Relaxed structures from a DFT study of Sc in place of Hf paired with a vacancy of O at the 180° domain wall on (010) in polar orthorhombic (Pca21) Hf0.5Zr0.5O2

They can include metastable forms and reference structures, such as a clean host or a free molecule. Learned potentials proposed many of the starting structures, and made any amorphous part.

The defect with the wall at one place (Hf27O111ScZr28, charge +1), relaxed in r2SCAN+rVV10:
167
Lattice="5.0629 5.2509 0 -5.0629 5.2509 0 0.001 0.0001 35.2089" pbc="T T T"
O -1.216 1.373 0.221
O -3.764 6.506 0.226
O 1.299 6.506 0.225
O -1.216 6.624 0.221
Hf 0.077 2.807 1.148
Hf 0.077 8.058 1.148
Zr -2.456 5.076 1.156
Zr 2.607 5.076 1.156
O -3.108 3.276 2.106
O 1.954 3.276 2.106
O -0.566 4.562 2.135
O -0.566 9.812 2.135
O -0.55 1.939 2.881
O -3.091 5.905 2.906
O 1.971 5.905 2.906
O -0.549 7.19 2.881
Hf 0.107 0.181 3.846
Hf 0.107 5.432 3.846
Zr -2.423 7.713 3.84
Zr 2.639 7.713 3.84
O -1.154 3.872 4.82
O -3.7 4.024 4.817
O 1.363 4.023 4.817
O -1.154 9.122 4.82
O -1.145 1.243 5.23
O -1.145 6.494 5.23
O -3.693 6.654 5.231
O 1.37 6.653 5.233
Hf 0.107 2.809 6.17
Zr -2.425 5.097 6.179
Zr 2.639 5.096 6.179
Hf 0.107 8.059 6.173
O -3.116 3.309 7.165
O 1.945 3.309 7.165
O -0.573 4.551 7.193
O -0.571 9.803 7.191
O -0.56 1.933 7.894
O -3.099 5.931 7.921
O 1.966 5.928 7.924
O -0.557 7.186 7.895
Hf 0.123 0.194 8.868
Hf 0.125 5.437 8.87
Zr -2.408 7.731 8.863
Zr 2.66 7.728 8.86
O -1.136 3.87 9.862
O -3.682 4.043 9.86
O 1.377 4.041 9.865
O -1.138 9.136 9.86
O -1.117 1.252 10.274
O -1.119 6.505 10.26
O -3.669 6.674 10.259
O 1.398 6.674 10.266
Hf 0.126 2.816 11.215
Zr -2.4 5.111 11.2
Zr 2.658 5.114 11.212
Hf 0.133 8.082 11.184
O -3.107 3.328 12.222
O 1.965 3.322 12.202
O -0.54 4.57 12.213
O -0.553 9.813 12.24
O -3.088 5.934 12.934
O -0.534 7.199 12.915
O -0.542 1.951 12.977
O 2.003 5.948 12.967
Hf 0.145 0.201 13.913
Zr -2.405 2.502 13.912
Hf 0.137 5.483 13.883
Zr -2.347 7.73 13.861
O -1.116 3.935 14.853
O -3.668 4.078 14.949
O 1.398 4.064 14.869
O -1.123 9.149 14.902
O -3.621 6.7 15.233
O -1.104 6.487 15.305
O 1.402 6.706 15.291
O -1.076 1.325 15.437
Hf 0.228 2.908 16.064
Zr -2.422 5.12 16.296
Zr 2.68 5.12 16.305
Hf 0.107 8.077 16.285
O -3.182 3.343 17.321
O 1.89 3.353 17.257
O -0.645 9.818 17.312
O -0.659 4.293 17.36
O -3.314 6.028 17.89
O -0.646 7.065 17.911
O 1.916 5.99 17.972
Sc -4.902 5.236 19.048
Hf 0.087 5.368 18.978
Zr -2.456 7.668 18.975
Zr 2.478 7.739 19.077
O -1.167 3.795 19.92
O 1.36 3.998 19.913
O -3.709 3.957 20.01
O -1.176 8.992 19.988
O -1.168 1.234 20.072
O -1.172 6.401 20.302
O -3.696 6.601 20.359
O 1.313 6.596 20.372
Hf 0.106 2.754 21.295
Zr 2.658 5.05 21.308
Zr -2.433 5.059 21.372
Hf 0.057 7.996 21.365
O 1.944 3.268 22.254
O -0.573 4.518 22.279
O 1.929 8.497 22.281
O -0.569 9.797 22.27
O -0.631 1.867 22.953
O 1.919 5.869 23.029
O -0.634 7.133 23.028
O -3.147 5.882 23.065
Hf 0.049 0.152 24.031
Hf 0.055 5.389 24.024
Zr -2.493 7.681 24.03
Zr 2.578 7.667 24.017
O 1.268 3.854 24.941
O -1.245 3.97 24.931
O 3.816 3.977 24.932
O 1.268 9.103 24.937
O 1.292 1.349 25.384
O -1.218 6.483 25.387
O 3.851 6.488 25.373
O 1.298 6.592 25.374
Hf 0.008 2.785 26.341
Zr -2.519 5.05 26.34
Zr 2.545 5.054 26.345
Hf 0.01 8.031 26.333
O -1.867 3.249 27.265
O 0.656 4.544 27.295
O -1.868 8.5 27.263
O 0.652 9.794 27.293
O 0.655 1.914 28.046
O 0.658 7.163 28.04
O -1.866 5.883 28.068
O 3.202 5.886 28.064
Hf 0.007 0.157 29.033
Hf 0.004 5.409 29.034
Zr -2.526 7.689 29.029
Zr 2.536 7.69 29.031
O 1.263 3.852 29.974
O -1.255 3.995 29.971
O 3.808 3.996 29.97
O 1.263 9.102 29.974
O -1.248 1.37 30.396
O -3.794 6.478 30.395
O 1.268 6.478 30.393
O -1.247 6.621 30.396
Hf 0.008 2.789 31.354
Zr -2.523 5.069 31.365
Zr 2.54 5.068 31.364
Hf 0.008 8.04 31.355
O -1.857 3.264 32.299
O 0.659 4.551 32.323
O -1.858 8.516 32.299
O 0.66 9.802 32.324
O 0.676 1.928 33.074
O -1.848 5.889 33.103
O 3.215 5.889 33.103
O 0.677 7.179 33.073
Zr -2.497 7.696 34.05
Zr 2.567 7.696 34.049
Hf 0.034 0.177 34.053
Hf 0.034 5.427 34.053
O -1.189 3.88 34.983
O -3.735 3.998 34.983
O 1.328 3.998 34.983
O -1.189 9.131 34.983
